Relaxed structures: Ra2CaPtO6

One point defect at a time was put into Ra2CaPtO6: Ca vacancy; Ra-on-Ca antisite; O interstitial. The perfect cell has 40 atoms. Its lattice was held, and the atoms relaxed.

A neutral Ca vacancy in Ra2CaPtO6 (Fm-3m), 40-atom cell, relaxed in r2SCAN:
{"group": "Pm-3m", "cell": {"a": 8.467}, "sites": [["Ca", "3c", 0, 0.5, 0.5], ["O", "6e", 0, 0, 0.2753], ["O", "6f", 0.2706, 0.5, 0.5], ["O", "12h", 0, 0.2313, 0.5], ["Pt", "1b", 0.5, 0.5, 0.5], ["Pt", "3d", 0, 0, 0.5], ["Ra", "8g", 0.2426, 0.2426, 0.2426]]}

A neutral Ca vacancy in Ra2CaPtO6 (Fm-3m), 40-atom cell, relaxed in PBEsol:
{"group": "Pm-3m", "cell": {"a": 8.401}, "sites": [["Ca", "3c", 0, 0.5, 0.5], ["O", "6e", 0, 0, 0.273], ["O", "6f", 0.2696, 0.5, 0.5], ["O", "12h", 0, 0.2319, 0.5], ["Pt", "1b", 0.5, 0.5, 0.5], ["Pt", "3d", 0, 0, 0.5], ["Ra", "8g", 0.242, 0.242, 0.242]]}

A neutral Ra-on-Ca antisite in Ra2CaPtO6 (Fm-3m), 40-atom cell, relaxed in r2SCAN:
{"group": "Pm-3m", "cell": {"a": 8.467}, "sites": [["Ca", "3c", 0, 0.5, 0.5], ["O", "6e", 0, 0, 0.2802], ["O", "6f", 0.268, 0.5, 0.5], ["O", "12h", 0, 0.2319, 0.5], ["Pt", "1b", 0.5, 0.5, 0.5], ["Pt", "3d", 0, 0, 0.5], ["Ra", "1a", 0, 0, 0], ["Ra", "8g", 0.2548, 0.2548, 0.2548]]}

A neutral Ra-on-Ca antisite in Ra2CaPtO6 (Fm-3m), 40-atom cell, relaxed in PBEsol:
{"group": "Pm-3m", "cell": {"a": 8.401}, "sites": [["Ca", "3c", 0, 0.5, 0.5], ["O", "6e", 0, 0, 0.2782], ["O", "6f", 0.2673, 0.5, 0.5], ["O", "12h", 0, 0.2328, 0.5], ["Pt", "1b", 0.5, 0.5, 0.5], ["Pt", "3d", 0, 0, 0.5], ["Ra", "1a", 0, 0, 0], ["Ra", "8g", 0.2546, 0.2546, 0.2546]]}

A neutral O interstitial in Ra2CaPtO6 (Fm-3m), 40-atom cell, relaxed in r2SCAN:
{"group": "Cmmm", "cell": {"a": 11.974, "b": 11.974, "c": 8.467}, "sites": [["Ca", "4h", 0.2471, 0, 0.5], ["Ca", "4i", 0, 0.2459, 0], ["O", "2b", 0, 0.5, 0], ["O", "8n", 0, 0.2468, 0.2692], ["O", "8o", 0.247, 0.5, 0.2312], ["O", "8p", 0.1246, 0.3902, 0], ["O", "8p", 0.137, 0.1166, 0], ["O", "8q", 0.1159, 0.1315, 0.5], ["O", "8q", 0.1195, 0.3606, 0.5], ["Pt", "4g", 0.2477, 0.5, 0], ["Pt", "4j", 0, 0.2455, 0.5], ["Ra", "4k", 0, 0, 0.2484], ["Ra", "4l", 0, 0.5, 0.2911], ["Ra", "8m", 0.25, 0.25, 0.2549]]}

A neutral O interstitial in Ra2CaPtO6 (Fm-3m), 40-atom cell, relaxed in PBEsol:
{"group": "Cmmm", "cell": {"a": 11.881, "b": 11.881, "c": 8.401}, "sites": [["Ca", "4h", 0.2469, 0, 0.5], ["Ca", "4i", 0, 0.2461, 0], ["O", "2b", 0, 0.5, 0], ["O", "8n", 0, 0.247, 0.2682], ["O", "8o", 0.2475, 0.5, 0.2321], ["O", "8p", 0.125, 0.3899, 0], ["O", "8p", 0.1361, 0.1169, 0], ["O", "8q", 0.1164, 0.1313, 0.5], ["O", "8q", 0.1201, 0.361, 0.5], ["Pt", "4g", 0.2481, 0.5, 0], ["Pt", "4j", 0, 0.2458, 0.5], ["Ra", "4k", 0, 0, 0.2481], ["Ra", "4l", 0, 0.5, 0.2916], ["Ra", "8m", 0.25, 0.25, 0.2551]]}
